Relaxed structures: R-3c Ba3W2O9(01-12) on Pnma Sr3SiO(100)

1 cell of Ba3W2O9(01-12) on 1 of Sr3SiO(100), with [01-1-1] along [001]; the film is strained by −0.4% and −4.2% in the plane and +3.4% along its normal. The learned potential PET-MAD placed the film on the substrate, for up to three pairs of terminations. DFT then relaxed up to 6 Å on each side of the interface, with the rest of the substrate held and the rest of the film rigid, and the same atoms of each slab alone.

The interface (24 Ba, 86 O, 14 Si, 42 Sr and 16 W atoms), relaxed in r2SCAN+rVV10:
182
Lattice="7.1204 0 0 0 10.0566 0 0 0 60.48" pbc="T T F"
Sr 1.285 0.062 6.573
Sr 1.285 4.967 6.572
Sr 3.932 2.515 7.643
O 3.379 0.053 7.864
O 3.379 4.97 7.862
Sr 3.501 7.544 7.889
Si 0.223 7.542 8.005
Si 0.118 2.514 8.12
Sr 5.576 5.193 9.31
Sr 5.574 9.891 9.312
Sr 2.043 0.248 9.926
Sr 2.043 4.779 9.925
Si 3.635 7.543 11.278
O 7.112 0.012 11.421
Sr 6.735 2.515 11.408
O 7.113 5.014 11.42
Sr 0.329 7.543 11.392
Si 3.574 2.515 11.581
Sr 5.162 5.318 12.997
Sr 5.162 9.767 12.997
Sr 1.602 0.29 13.351
Sr 1.602 4.738 13.351
Si 7.096 7.543 14.834
Sr 3.958 2.514 14.907
O 3.56 0 14.951
O 3.56 5.028 14.951
Sr 3.163 7.543 14.995
Si 0.025 2.514 15.068
Sr 5.519 5.318 16.551
Sr 5.519 9.767 16.551
Sr 1.958 0.29 16.904
Sr 1.958 4.738 16.904
Si 3.585 7.543 18.387
O 0 0 18.505
Sr 6.723 2.514 18.46
O 0 5.028 18.505
Sr 0.398 7.543 18.549
Si 3.535 2.514 18.622
Sr 5.162 5.318 20.105
Sr 5.162 9.767 20.105
Sr 1.602 0.29 20.458
Sr 1.602 4.738 20.458
Si 7.096 7.543 21.941
Sr 3.958 2.514 22.014
O 3.56 0 22.058
O 3.56 5.028 22.058
Sr 3.163 7.543 22.103
Si 0.025 2.514 22.175
Sr 5.519 5.318 23.658
Sr 5.519 9.767 23.658
Sr 1.958 0.29 24.012
Sr 1.958 4.738 24.012
Si 3.595 7.537 25.273
Sr 0.376 7.53 25.502
O 0.036 10.047 25.536
O 0.001 5.047 25.557
Si 3.587 2.51 25.659
Sr 6.866 2.523 25.74
Sr 5.081 5.345 27.135
Sr 5.078 9.673 27.23
Sr 1.653 0.064 27.654
Sr 1.71 5.042 27.931
Si 7.036 7.668 28.581
Si 7.064 2.459 29.015
Sr 3.77 2.429 29.164
O 3.792 4.912 29.242
O 3.63 9.909 29.181
Sr 5.953 5.456 30.288
Sr 2.29 8.065 30.644
Sr 5.698 9.746 30.713
O 1.01 5.629 31.437
O 4.368 2.241 31.547
O 3.421 9.68 32.207
O 7.109 8.213 32.333
Ba 6.877 3.016 32.547
Ba 3.249 4.659 32.507
O 5.744 5.681 32.774
W 3.761 1.238 32.946
W 0.397 6.52 32.997
O 2.102 1.963 33.126
O 2.361 7.114 33.181
O 5.65 0.624 33.35
O 0.985 4.784 34.066
O 4.536 2.781 34.19
Ba 4.613 8.014 34.328
Ba 1.012 9.726 34.399
O 3.575 0.553 34.856
O 6.929 7.085 34.939
O 3.417 5.463 35.092
O 6.98 2.163 35.171
W 1.776 6.379 35.175
W 5.368 1.373 35.397
O 2.271 8.007 35.877
Ba 5.879 4.76 35.953
O 5.861 9.791 35.992
Ba 2.305 3.13 36.065
O 1.16 5.536 36.726
O 4.715 2.124 36.882
O 1.324 0.485 37.117
O 4.858 7.157 37.126
O 0.172 2.911 37.968
O 3.73 4.694 37.971
Ba 0.192 7.964 37.983
Ba 3.754 9.697 37.984
W 0.669 1.292 38.593
W 4.231 6.314 38.593
O 6.191 0.477 38.851
O 2.633 7.129 38.851
O 2.529 2.029 39.024
O 6.093 5.576 39.023
Ba 5.079 3.031 39.789
Ba 1.521 4.575 39.786
O 5.078 7.791 39.784
O 1.52 9.87 39.79
O 0.507 2.028 40.55
O 4.068 5.578 40.553
O 3.968 0.477 40.72
O 0.406 7.132 40.725
W 2.369 1.29 40.981
W 5.93 6.313 40.982
O 2.866 2.911 41.604
O 6.433 4.696 41.608
Ba 2.847 7.963 41.593
Ba 6.407 9.697 41.591
O 1.726 0.496 42.471
O 5.287 7.114 42.467
O 5.425 2.084 42.718
O 1.864 5.522 42.718
Ba 0.743 2.936 43.595
Ba 4.305 4.669 43.596
O 0.723 7.939 43.58
O 4.281 9.722 43.583
W 4.782 1.286 44.205
W 1.22 6.32 44.205
O 3.184 2.101 44.463
O 6.742 5.505 44.463
O 6.644 0.548 44.635
O 3.08 7.057 44.636
O 5.629 2.763 45.396
O 2.071 4.842 45.401
Ba 5.63 8.059 45.401
Ba 2.072 9.603 45.398
O 4.619 0.549 46.165
O 1.058 7.056 46.162
O 0.956 2.104 46.337
O 4.519 5.506 46.331
W 6.481 1.285 46.594
W 2.92 6.319 46.593
Ba 3.398 2.935 47.205
Ba 6.958 4.669 47.203
O 3.417 7.939 47.216
O 6.984 9.724 47.219
O 5.838 2.085 48.079
O 2.277 5.524 48.082
O 2.442 0.507 48.353
O 6.003 7.104 48.351
O 1.313 2.927 49.267
O 4.873 4.684 49.268
Ba 1.31 7.951 49.256
Ba 4.871 9.716 49.257
W 1.81 1.282 49.852
W 5.372 6.33 49.85
O 0.189 0.482 50.089
O 3.749 7.129 50.086
O 3.63 2.013 50.351
O 0.072 5.6 50.35
O 6.178 7.832 51.007
O 2.62 9.836 51.012
Ba 6.134 3.07 51.074
Ba 2.575 4.541 51.073
O 1.581 1.967 51.838
O 5.142 5.644 51.84
O 5.038 0.485 52.113
O 1.473 7.133 52.111
W 3.401 1.316 52.365
W 6.961 6.296 52.365
Ba 3.91 7.976 52.662
Ba 0.349 9.692 52.665
O 3.97 2.907 52.897
O 0.415 4.706 52.897
O 2.78 0.281 53.698
O 6.339 7.333 53.694

The strained slab of R-3c Ba3W2O9(01-12) alone (24 Ba, 72 O and 16 W atoms), relaxed in r2SCAN+rVV10:
112
Lattice="7.1204 0 0 0 10.0566 0 0 0 35.84" pbc="T T F"
O 4.417 2.151 6.811
O 0.857 5.189 6.811
O 6.79 7.789 7.597
O 3.229 9.606 7.594
Ba 6.856 2.819 7.848
Ba 3.296 4.519 7.85
W 3.81 1.124 8.15
W 0.251 6.213 8.152
O 2.186 1.972 8.438
O 5.747 5.366 8.439
O 5.614 0.473 8.682
O 2.055 6.865 8.684
O 4.596 2.67 9.513
O 1.036 4.668 9.513
Ba 4.631 7.943 9.468
Ba 1.071 9.452 9.47
O 3.577 0.432 10.181
O 0.018 6.906 10.184
O 7.014 1.958 10.427
O 3.454 5.38 10.427
W 5.389 1.167 10.675
W 1.83 6.173 10.677
Ba 2.329 2.791 11.269
Ba 5.89 4.548 11.269
O 2.337 7.817 11.255
O 5.895 9.579 11.253
O 4.768 1.944 12.175
O 1.209 5.394 12.176
O 1.359 0.342 12.442
O 4.92 6.994 12.439
O 0.219 2.778 13.293
O 3.777 4.561 13.296
Ba 0.239 7.832 13.308
Ba 3.801 9.564 13.309
W 0.716 1.159 13.918
W 4.278 6.182 13.918
O 6.238 0.344 14.176
O 2.68 6.996 14.176
O 2.576 1.896 14.349
O 6.14 5.444 14.348
Ba 5.126 2.898 15.114
Ba 1.568 4.442 15.111
O 5.125 7.658 15.109
O 1.567 9.737 15.115
O 0.554 1.895 15.875
O 4.114 5.445 15.879
O 4.015 0.345 16.045
O 0.452 7 16.05
W 2.416 1.158 16.306
W 5.977 6.181 16.307
O 2.913 2.778 16.929
O 6.48 4.563 16.933
Ba 2.894 7.831 16.918
Ba 6.453 9.565 16.916
O 1.772 0.363 17.796
O 5.333 6.981 17.792
O 5.472 1.951 18.043
O 1.911 5.389 18.043
Ba 0.79 2.803 18.92
Ba 4.352 4.536 18.921
O 0.769 7.807 18.905
O 4.328 9.59 18.908
W 4.829 1.153 19.53
W 1.266 6.187 19.53
O 3.231 1.968 19.788
O 6.789 5.372 19.788
O 6.691 0.415 19.96
O 3.127 6.924 19.961
O 5.676 2.63 20.721
O 2.118 4.709 20.727
Ba 5.677 7.926 20.726
Ba 2.118 9.47 20.723
O 4.665 0.417 21.49
O 1.105 6.923 21.487
O 1.003 1.971 21.662
O 4.566 5.373 21.656
W 6.528 1.152 21.919
W 2.967 6.186 21.918
Ba 3.445 2.802 22.53
Ba 7.004 4.536 22.527
O 3.463 7.806 22.541
O 7.031 9.591 22.545
O 5.884 1.952 23.404
O 2.323 5.392 23.407
O 2.489 0.374 23.678
O 6.05 6.972 23.676
O 1.36 2.795 24.592
O 4.92 4.551 24.593
Ba 1.357 7.819 24.581
Ba 4.918 9.583 24.582
W 1.857 1.15 25.177
W 5.418 6.198 25.175
O 0.236 0.349 25.414
O 3.796 6.996 25.411
O 3.676 1.88 25.676
O 0.118 5.467 25.675
O 6.224 7.699 26.332
O 2.667 9.703 26.337
Ba 6.181 2.937 26.399
Ba 2.622 4.409 26.398
O 1.628 1.834 27.163
O 5.189 5.512 27.165
O 5.085 0.352 27.438
O 1.52 7 27.436
W 3.448 1.183 27.69
W 7.008 6.163 27.69
Ba 3.957 7.843 27.987
Ba 0.396 9.56 27.99
O 4.017 2.775 28.222
O 0.462 4.573 28.222
O 2.827 0.148 29.023
O 6.386 7.201 29.019
